Relaxed surfaces of TiNi11Be8 (P4/mmm)

Miller indices refer to the conventional cell with roughly a = 3.6 Å, c = 13.9 Å. A slab's termination, or an adsorbate's site, needn't be the most stable one. Unless it was free, the lattice is the bulk crystal's, which may come from another functional.

A (115) slab (48 Be, 66 Ni and 6 Ti atoms), relaxed in r2SCAN:
120
Lattice="5.1143 0 0 2.5572 19.0299 0 0 0 24.6642" pbc="T T F"
Be 2.557 2.794 7.41
Be 5.114 2.827 7.402
Be 2.557 6.492 7.41
Ni 1.277 4.664 7.509
Ni 3.837 4.664 7.509
Be 5.114 6.488 7.459
Ni 1.31 8.341 7.478
Ni 3.805 8.341 7.478
Be 2.557 18.131 7.538
Be 5.114 18.165 7.538
Ni 1.274 0.974 7.59
Ni 3.84 0.974 7.59
Ni 2.557 10.462 7.701
Ti 5.114 10.476 7.705
Be 2.557 14.482 7.746
Be 5.114 14.405 7.75
Ni 3.848 16.306 7.775
Ni 6.38 16.306 7.775
Ni 3.793 12.608 7.97
Ni 6.436 12.608 7.97
Be 2.557 1.052 9.346
Ni 1.282 2.895 9.286
Ni 3.833 2.895 9.286
Be 5.114 4.735 9.272
Be 2.557 4.762 9.294
Ni 1.28 6.581 9.276
Ni 3.834 6.581 9.276
Be 5.114 1.067 9.354
Ni 3.833 18.247 9.424
Ni 6.396 18.247 9.424
Ti 2.557 8.768 9.506
Be 2.557 16.405 9.53
Be 5.114 16.413 9.543
Ni 5.114 8.749 9.552
Ni 3.834 14.571 9.63
Ni 6.394 14.571 9.63
Be 5.114 12.739 9.706
Ni 3.849 10.899 9.844
Ni 6.379 10.899 9.844
Be 2.557 12.716 9.766
Be 2.557 2.996 11.114
Be 5.114 3.015 11.126
Ni 1.276 4.839 11.108
Ni 3.838 4.839 11.108
Ni 1.279 1.156 11.178
Ni 3.835 1.156 11.178
Be 2.557 18.351 11.247
Be 5.114 18.354 11.237
Ni 2.557 7.016 11.409
Ti 5.114 7.004 11.411
Be 2.557 14.68 11.448
Be 5.114 14.689 11.45
Ni 3.834 16.517 11.368
Ni 6.395 16.517 11.368
Be 5.114 10.994 11.642
Ni 3.845 12.858 11.584
Ni 6.384 12.858 11.584
Ni 1.281 9.177 11.709
Ni 3.833 9.177 11.709
Be 2.557 11.023 11.657
Be 2.557 1.295 13.022
Be 5.114 1.266 13.007
Ni 1.276 3.112 12.955
Ni 3.838 3.112 12.955
Ni 3.845 18.46 13.081
Ni 6.384 18.46 13.081
Be 2.557 16.638 13.216
Be 5.114 16.629 13.215
Ti 2.557 5.285 13.253
Ni 5.114 5.272 13.255
Ni 3.834 14.801 13.296
Ni 6.395 14.801 13.296
Be 2.557 12.967 13.417
Be 5.114 12.964 13.428
Be 2.557 9.273 13.538
Ni 3.836 11.132 13.487
Ni 6.393 11.132 13.487
Ni 1.281 7.449 13.556
Ni 3.833 7.449 13.556
Be 5.114 9.292 13.55
Ni 1.292 1.389 14.82
Ni 3.822 1.389 14.82
Be 2.557 18.602 14.899
Ni 3.834 16.748 15.034
Ni 6.394 16.748 15.034
Be 5.114 18.579 14.958
Ni 2.557 3.54 15.113
Be 2.557 14.913 15.134
Be 5.114 14.905 15.122
Ti 5.114 3.521 15.158
Ni 3.833 13.072 15.24
Ni 6.396 13.072 15.24
Be 2.557 11.221 15.311
Be 5.114 11.237 15.318
Ni 1.277 5.708 15.388
Ni 3.837 5.708 15.388
Be 5.114 7.526 15.37
Be 2.557 7.553 15.392
Ni 1.276 9.393 15.379
Ni 3.839 9.393 15.379
Ni 3.793 18.711 16.694
Ni 6.436 18.711 16.694
Ni 3.848 15.013 16.89
Ni 6.38 15.013 16.89
Be 2.557 16.836 16.919
Be 5.114 16.913 16.914
Ti 2.557 1.812 16.959
Ni 5.114 1.827 16.963
Ni 3.831 11.314 17.074
Ni 6.397 11.314 17.074
Be 2.557 13.187 17.127
Be 5.114 13.153 17.126
Ni 1.248 3.947 17.186
Ni 3.867 3.947 17.186
Be 2.557 5.8 17.205
Ni 1.28 7.625 17.155
Ni 3.834 7.625 17.155
Be 5.114 5.796 17.254
Be 2.557 9.461 17.262
Be 5.114 9.494 17.254

A (100) slab (24 Be, 33 Ni and 3 Ti atoms), relaxed in r2SCAN with the first 20 atoms held:
60
Lattice="3.6164 0 0 0 14.0947 0 0 0 23.7409" pbc="T T F"
Ti 0 0 10.966
Ni 1.808 1.777 10.966
Be 0 3.103 10.966
Ni 1.808 4.426 10.966
Be 0 5.735 10.966
Ni 1.808 7.047 10.966
Be 0 8.36 10.966
Ni 1.808 9.668 10.966
Be 0 10.992 10.966
Ni 1.808 12.317 10.966
Ni 1.808 0 12.775
Ni 0 1.777 12.775
Be 1.808 3.073 12.775
Ni 0 4.426 12.775
Be 1.808 5.729 12.775
Ni 0 7.047 12.775
Be 1.808 8.366 12.775
Ni 0 9.668 12.775
Be 1.808 11.022 12.775
Ni 0 12.317 12.775
Be 0 3.132 7.274
Be 0 5.734 7.28
Be 0 8.36 7.28
Be 0 10.963 7.274
Ti 0 0 7.383
Ni 1.808 4.427 7.394
Ni 1.808 7.047 7.383
Ni 1.808 9.668 7.394
Ni 1.808 1.834 7.495
Ni 1.808 12.261 7.495
Ni 1.808 0 9.11
Be 1.808 5.733 9.142
Ni 0 7.047 9.148
Be 1.808 8.362 9.142
Ni 0 1.778 9.159
Be 1.808 3.129 9.198
Ni 0 4.433 9.154
Ni 0 9.662 9.154
Be 1.808 10.966 9.198
Ni 0 12.317 9.159
Ti 0 0 14.619
Ni 1.808 1.802 14.581
Be 0 3.115 14.595
Ni 1.808 4.444 14.576
Be 0 5.751 14.595
Ni 1.808 7.047 14.58
Be 0 8.344 14.595
Ni 1.808 9.651 14.576
Be 0 10.98 14.595
Ni 1.808 12.293 14.581
Ni 1.808 0 16.282
Ni 0 1.819 16.315
Ni 0 4.451 16.346
Ni 0 9.643 16.346
Ni 0 12.276 16.315
Be 1.808 3.115 16.377
Be 1.808 5.753 16.44
Ni 0 7.047 16.355
Be 1.808 8.342 16.44
Be 1.808 10.98 16.377

A (001) slab (8 Be, 11 Ni and 1 Ti atoms), relaxed in r2SCAN with the first 8 atoms held:
20
Lattice="3.6164 0 0 0 3.6164 0 0 0 27.0174" pbc="T T F"
Ni 1.808 0 11.776
Ni 0 1.808 11.776
Be 0 0 13.085
Be 1.808 1.808 13.079
Ni 1.808 0 14.397
Ni 0 1.808 14.397
Be 0 0 15.71
Be 1.808 1.808 15.716
Ti 0 0 7.264
Ni 1.808 1.808 7.469
Ni 1.808 0 9.106
Ni 0 1.808 9.106
Be 0 0 10.435
Be 1.808 1.808 10.419
Ni 1.808 0 17.013
Ni 0 1.808 17.013
Be 0 0 18.383
Be 1.808 1.808 18.383
Ni 1.808 0 19.622
Ni 0 1.808 19.622

A (113) slab (40 Be, 55 Ni and 5 Ti atoms), relaxed in r2SCAN:
100
Lattice="5.1143 0 0 2.5572 16.0472 0 0 0 25.6701" pbc="T T F"
Ni 1.281 8.015 7.498
Ni 3.833 8.015 7.498
Be 2.557 0.095 7.732
Be 5.114 0.163 7.712
Be 2.557 6.21 7.808
Be 5.114 6.218 7.796
Ni 3.793 14.528 8.189
Ni 6.435 14.528 8.189
Ni 1.273 4.466 8.341
Ni 3.841 4.466 8.341
Ni 2.557 12.398 8.413
Ti 5.114 12.372 8.397
Ni 3.82 10.271 8.601
Ni 6.409 10.271 8.601
Be 2.557 2.637 8.671
Be 5.114 2.65 8.663
Be 2.557 8.511 9.165
Be 5.114 8.542 9.184
Ni 1.276 0.897 9.29
Ni 3.838 0.897 9.29
Ni 1.28 6.716 9.588
Ni 3.834 6.716 9.588
Be 5.114 15.137 9.839
Be 2.557 15.126 9.89
Be 2.557 4.931 10.036
Be 5.114 4.931 10.035
Ni 3.851 13.344 10.377
Ni 6.377 13.344 10.377
Ni 1.277 3.131 10.515
Ni 3.837 3.131 10.515
Ti 2.557 11.16 10.522
Ni 5.114 11.161 10.576
Ni 3.832 8.993 10.906
Ni 6.397 8.993 10.906
Be 2.557 1.389 11.069
Be 5.114 1.384 11.07
Be 5.114 7.212 11.341
Be 2.557 7.235 11.354
Ni 3.842 15.683 11.621
Ni 6.386 15.683 11.621
Ni 1.279 5.428 11.795
Ni 3.835 5.428 11.795
Be 2.557 13.903 12.112
Be 5.114 13.879 12.106
Be 2.557 3.66 12.278
Be 5.114 3.664 12.271
Ni 3.835 12.111 12.569
Ni 6.394 12.111 12.569
Ni 1.279 1.911 12.835
Ni 3.836 1.911 12.835
Ni 2.557 9.935 12.835
Ti 5.114 9.935 12.835
Ni 1.28 7.759 13.101
Ni 3.835 7.759 13.101
Be 2.557 0.158 13.399
Be 5.114 0.163 13.392
Be 2.557 5.966 13.558
Be 5.114 5.991 13.564
Ni 3.835 14.442 13.875
Ni 6.393 14.442 13.875
Ni 1.272 4.187 14.049
Ni 3.842 4.187 14.049
Be 2.557 12.635 14.316
Be 5.114 12.658 14.329
Be 2.557 2.438 14.6
Be 5.114 2.434 14.602
Ni 3.832 10.877 14.764
Ni 6.397 10.877 14.764
Ti 2.557 8.709 15.148
Ni 5.114 8.708 15.094
Ni 1.28 0.691 15.155
Ni 3.835 0.691 15.155
Ni 1.263 6.526 15.293
Ni 3.851 6.526 15.293
Be 2.557 14.938 15.634
Be 5.114 14.939 15.635
Be 2.557 4.744 15.78
Be 5.114 4.732 15.831
Ni 3.834 13.154 16.082
Ni 6.395 13.154 16.082
Ni 1.281 2.926 16.38
Ni 3.833 2.926 16.38
Be 5.114 11.328 16.486
Be 2.557 11.358 16.505
Be 2.557 1.173 17.008
Be 5.114 1.186 16.999
Ni 3.82 9.599 17.069
Ni 6.409 9.599 17.069
Ni 2.557 7.472 17.257
Ti 5.114 7.498 17.273
Ni 3.841 15.404 17.329
Ni 6.387 15.404 17.329
Ni 1.321 5.341 17.481
Ni 3.793 5.341 17.481
Be 5.114 3.727 17.938
Be 2.557 13.659 17.862
Be 5.114 13.652 17.874
Be 2.557 3.66 17.959
Ni 3.833 11.855 18.172
Ni 6.396 11.855 18.172
